Relaxed crystal structures

Hg2TeBr3 (P21/c), relaxed in r2SCAN+D4:
{"group": "P2_1/c", "cell": {"a": 7.593, "b": 10.023, "c": 11.772, "beta": 122.51}, "sites": [["Hg", "4e", -0.0419, 0.1883, 0.0242], ["Hg", "4e", 0.4668, 0.0713, 0.6473], ["Te", "4e", 0.0934, 0.0651, 0.6251], ["Br", "4e", 0.2305, 0.7437, 0.7628], ["Br", "4e", 0.2664, 0.0199, 0.0171], ["Br", "4e", 0.3524, 0.1524, 0.3677]]}

Cd2TeI3 (P21/c), relaxed in r2SCAN+D4:
{"group": "P2_1/c", "cell": {"a": 8.06, "b": 10.385, "c": 13.473, "beta": 124.17}, "sites": [["Cd", "4e", -0.0343, 0.182, -0.0305], ["Cd", "4e", 0.4458, 0.0884, 0.6013], ["Te", "4e", 0.0961, 0.084, 0.5984], ["I", "4e", 0.2284, 0.7558, 0.773], ["I", "4e", 0.2832, 0.0074, 0.0288], ["I", "4e", 0.3701, 0.1555, 0.3671]]}

Zn2TeCl3 (P21/c), relaxed in r2SCAN+D4:
{"group": "P2_1/c", "cell": {"a": 7.127, "b": 9.198, "c": 11.724, "beta": 124.6}, "sites": [["Zn", "4e", -0.035, 0.1684, -0.034], ["Zn", "4e", 0.4637, 0.0899, 0.6014], ["Te", "4e", 0.1139, 0.0953, 0.6127], ["Cl", "4e", 0.2378, 0.7394, 0.7621], ["Cl", "4e", 0.2473, 0.0031, 0.0108], ["Cl", "4e", 0.3886, 0.1404, 0.3817]]}

Zn2TeI3 (P21/c), relaxed in r2SCAN+D4:
{"group": "P2_1/c", "cell": {"a": 7.819, "b": 9.823, "c": 13.618, "beta": 125.57}, "sites": [["Zn", "4e", -0.0391, 0.1757, -0.0421], ["Zn", "4e", 0.4429, 0.0891, 0.588], ["Te", "4e", 0.1102, 0.0989, 0.59], ["I", "4e", 0.2481, 0.7547, 0.7671], ["I", "4e", 0.2596, -0.0014, 0.0109], ["I", "4e", 0.3792, 0.1519, 0.3756]]}

Hg2TeCl3 (P21/c), relaxed in r2SCAN+D4:
{"group": "P2_1/c", "cell": {"a": 7.509, "b": 9.531, "c": 11.881, "beta": 127}, "sites": [["Hg", "4e", -0.0991, 0.1885, 0.0247], ["Hg", "4e", 0.4372, 0.1424, 0.5941], ["Te", "4e", 0.1292, 0.0736, 0.6294], ["Cl", "4e", 0.1765, 0.7309, 0.7493], ["Cl", "4e", 0.2945, 0.0261, 0.0422], ["Cl", "4e", 0.4146, 0.1569, 0.3713]]}

Cd2TeBr3 (P21/c), relaxed in r2SCAN+D4:
{"group": "P2_1/c", "cell": {"a": 7.668, "b": 10.252, "c": 11.683, "beta": 123.91}, "sites": [["Cd", "4e", -0.0053, 0.1821, -0.0002], ["Cd", "4e", 0.4765, 0.0669, 0.642], ["Te", "4e", 0.0996, 0.0731, 0.6219], ["Br", "4e", 0.2361, 0.7469, 0.7685], ["Br", "4e", 0.2719, 0.004, 0.0267], ["Br", "4e", 0.3482, 0.149, 0.3687]]}

Cd2TeCl3 (P21/c), relaxed in r2SCAN+D4:
{"group": "P2_1/c", "cell": {"a": 7.536, "b": 10.179, "c": 10.843, "beta": 124.73}, "sites": [["Cd", "4e", 0.0097, 0.1811, 0.0246], ["Cd", "4e", 0.489, 0.0645, 0.6572], ["Te", "4e", 0.1077, 0.066, 0.6365], ["Cl", "4e", 0.233, 0.7374, 0.7605], ["Cl", "4e", 0.2548, 0.0042, 0.0234], ["Cl", "4e", 0.339, 0.1375, 0.3663]]}

Hg2TeI3 (P21/c), relaxed in r2SCAN+D4:
{"group": "P2_1/c", "cell": {"a": 8.115, "b": 10.375, "c": 13.371, "beta": 126.38}, "sites": [["Hg", "4e", 0.0291, 0.197, -0.0218], ["Hg", "4e", 0.4823, 0.0275, 0.6799], ["Te", "4e", 0.0944, 0.0799, 0.6069], ["I", "4e", 0.2568, 0.7394, 0.7833], ["I", "4e", 0.2765, -0.0132, 0.0225], ["I", "4e", 0.3358, 0.1768, 0.3504]]}
